Relaxed structures from a DFT study of an adatom of Ti on free-standing monolayer 2H-MoS2

They can include metastable forms and reference structures, such as a clean host or a free molecule. Learned potentials proposed many of the starting structures, and made any amorphous part.

A slab (Mo81S162Ti), relaxed in r2SCAN+rVV10:
244
Lattice="28.5506 0 0 -14.2753 24.7256 0 0 0 19" pbc="T T F"
S 6.326 1.833 7.216
S 9.51 1.831 7.193
S 12.686 1.831 7.185
S 15.858 1.832 7.181
S 19.03 1.833 7.182
S 22.203 1.842 7.187
S 25.345 1.817 7.166
S -1.554 4.621 7.182
S 4.744 4.571 7.226
S 7.922 4.577 7.2
S 11.098 4.578 7.187
S 14.272 4.579 7.182
S 17.445 4.58 7.181
S 20.618 4.581 7.184
S 23.793 4.578 7.19
S -3.168 7.333 7.193
S 0.01 7.318 7.216
S 3.164 7.309 7.216
S 6.338 7.32 7.2
S 9.513 7.324 7.188
S 12.686 7.325 7.183
S 15.86 7.327 7.182
S 19.033 7.328 7.183
S 22.208 7.328 7.187
S -4.756 10.074 7.189
S -1.583 10.073 7.194
S 1.587 10.069 7.2
S 4.755 10.068 7.193
S 7.928 10.07 7.187
S 11.101 10.071 7.183
S 14.274 10.073 7.182
S 17.447 10.074 7.182
S 20.621 10.075 7.185
S -6.343 12.821 7.186
S -3.171 12.821 7.188
S 0.001 12.82 7.189
S 3.172 12.818 7.188
S 6.343 12.818 7.185
S 9.516 12.818 7.182
S 12.689 12.819 7.182
S 15.862 12.82 7.183
S 19.035 12.821 7.184
S -7.93 15.569 7.186
S -4.758 15.569 7.186
S -1.585 15.568 7.186
S 1.586 15.567 7.185
S 4.758 15.566 7.183
S 7.93 15.565 7.181
S 11.103 15.565 7.182
S 14.276 15.566 7.183
S 17.449 15.568 7.185
S -9.515 18.317 7.189
S -6.344 18.316 7.188
S -3.172 18.316 7.186
S 0 18.315 7.184
S 3.172 18.315 7.182
S 6.344 18.313 7.181
S 9.517 18.311 7.182
S 12.69 18.312 7.184
S 15.865 18.316 7.187
S -11.095 21.063 7.194
S -7.93 21.066 7.194
S -4.759 21.064 7.189
S -1.587 21.063 7.185
S 1.586 21.063 7.182
S 4.758 21.062 7.18
S 7.931 21.059 7.181
S 11.11 21.055 7.187
S 14.275 21.064 7.19
S -12.637 23.816 7.182
S -9.519 23.822 7.217
S -6.349 23.813 7.2
S -3.175 23.81 7.188
S -0.002 23.81 7.183
S 3.17 23.81 7.181
S 6.342 23.811 7.181
S 9.509 23.805 7.181
S 12.66 23.788 7.166
S 0.034 1.851 7.282
S 3.096 1.867 7.318
S 1.579 4.495 7.318
Mo 9.52 -0.001 8.749
Mo 12.69 0 8.741
Mo 15.86 0.001 8.737
Mo 19.031 0.001 8.737
Mo 22.201 0.002 8.738
Mo 11.103 2.747 8.743
Mo 14.274 2.748 8.738
Mo 17.444 2.748 8.737
Mo 20.612 2.75 8.741
Mo 23.783 2.755 8.749
Mo 26.914 2.759 8.688
Mo -3.17 5.498 8.742
Mo 9.517 5.494 8.747
Mo 12.688 5.494 8.74
Mo 15.859 5.495 8.737
Mo 19.031 5.496 8.738
Mo 22.202 5.497 8.742
Mo -4.758 8.244 8.746
Mo 7.93 8.242 8.747
Mo 11.102 8.241 8.74
Mo 14.274 8.242 8.738
Mo 17.446 8.242 8.738
Mo 20.618 8.243 8.739
Mo -6.345 10.99 8.742
Mo -3.172 10.992 8.745
Mo 3.173 10.992 8.749
Mo 6.344 10.989 8.743
Mo 9.516 10.988 8.74
Mo 12.688 10.988 8.738
Mo 15.861 10.989 8.738
Mo 19.033 10.989 8.739
Mo -7.93 13.737 8.741
Mo -4.758 13.738 8.742
Mo -1.585 13.739 8.743
Mo 1.587 13.739 8.743
Mo 4.759 13.737 8.741
Mo 7.93 13.735 8.738
Mo 11.102 13.734 8.738
Mo 14.275 13.735 8.738
Mo 17.448 13.736 8.739
Mo -9.516 16.483 8.742
Mo -6.343 16.484 8.742
Mo -3.171 16.484 8.741
Mo 0.001 16.485 8.74
Mo 3.173 16.485 8.739
Mo 6.345 16.483 8.737
Mo 9.516 16.48 8.737
Mo 12.689 16.48 8.739
Mo 15.862 16.482 8.74
Mo -11.101 19.23 8.746
Mo -7.928 19.23 8.746
Mo -4.756 19.231 8.743
Mo -1.584 19.231 8.74
Mo 1.587 19.232 8.738
Mo 4.759 19.231 8.736
Mo 7.93 19.228 8.737
Mo 11.101 19.223 8.741
Mo 14.276 19.227 8.742
Mo -12.685 21.979 8.743
Mo -3.17 21.978 8.743
Mo 0.001 21.979 8.739
Mo 3.173 21.979 8.736
Mo 6.344 21.978 8.735
Mo 9.516 21.973 8.738
Mo 12.691 21.967 8.749
Mo 11.091 24.719 8.73
Mo 14.26 24.676 8.688
Mo 7.932 2.746 8.757
Mo 4.767 2.752 8.794
Mo -0.001 5.507 8.795
Mo 3.181 5.5 8.794
Mo 6.345 5.495 8.764
Mo -1.586 8.248 8.756
Mo 1.586 8.248 8.768
Mo 4.758 8.244 8.757
Mo 0 10.993 8.75
Mo -9.512 21.976 8.756
Mo -6.341 21.977 8.75
Mo -11.093 24.719 8.795
Mo -7.926 24.722 8.768
Mo 1.529 2.714 8.977
S 6.367 1.826 10.329
S 9.525 1.831 10.305
S 12.691 1.832 10.296
S 15.859 1.832 10.293
S 19.026 1.832 10.294
S 22.191 1.833 10.295
S 25.367 1.821 10.334
S -1.588 4.546 10.302
S 4.776 4.589 10.344
S 7.94 4.58 10.311
S 11.106 4.579 10.298
S 14.275 4.579 10.294
S 17.444 4.58 10.293
S 20.614 4.582 10.296
S 23.787 4.592 10.297
S -3.175 7.324 10.305
S 3.179 7.349 10.329
S 6.35 7.333 10.311
S 9.519 7.327 10.3
S 12.689 7.326 10.295
S 15.86 7.326 10.293
S 19.031 7.327 10.294
S 22.202 7.329 10.297
S -0.007 7.352 10.33
S -4.76 10.076 10.3
S -1.589 10.082 10.306
S 1.587 10.087 10.312
S 4.762 10.08 10.305
S 7.932 10.076 10.298
S 11.103 10.073 10.295
S 14.274 10.073 10.293
S 17.446 10.073 10.294
S 20.618 10.074 10.296
S -6.345 12.822 10.297
S -3.172 12.824 10.299
S 0 12.827 10.301
S 3.174 12.826 10.3
S 6.346 12.822 10.296
S 9.517 12.82 10.294
S 12.689 12.819 10.293
S 15.861 12.819 10.294
S 19.033 12.82 10.295
S -7.93 15.567 10.297
S -4.757 15.569 10.297
S -1.585 15.571 10.297
S 1.588 15.571 10.296
S 4.759 15.569 10.295
S 7.93 15.566 10.293
S 11.102 15.564 10.293
S 14.275 15.565 10.294
S 17.447 15.566 10.296
S -9.515 18.313 10.3
S -6.341 18.313 10.299
S -3.169 18.315 10.297
S 0.002 18.317 10.295
S 3.174 18.317 10.293
S 6.344 18.314 10.292
S 9.513 18.308 10.294
S 12.689 18.308 10.297
S 15.862 18.31 10.297
S 11.097 21.049 10.295
S -11.106 21.061 10.306
S -7.924 21.056 10.306
S -4.752 21.059 10.301
S -1.582 21.062 10.296
S 1.588 21.063 10.293
S 4.759 21.063 10.291
S 7.928 21.059 10.292
S 14.284 21.051 10.297
S -12.718 23.825 10.302
S -9.498 23.791 10.331
S -6.332 23.804 10.312
S -3.166 23.809 10.3
S 0.002 23.81 10.295
S 3.171 23.81 10.292
S 6.341 23.809 10.292
S 9.509 23.805 10.288
S 12.674 23.806 10.334
S 3.249 1.794 10.377
S 1.592 4.665 10.377
Ti 27.74 1.364 10.795
S 0.791 2.288 11.834
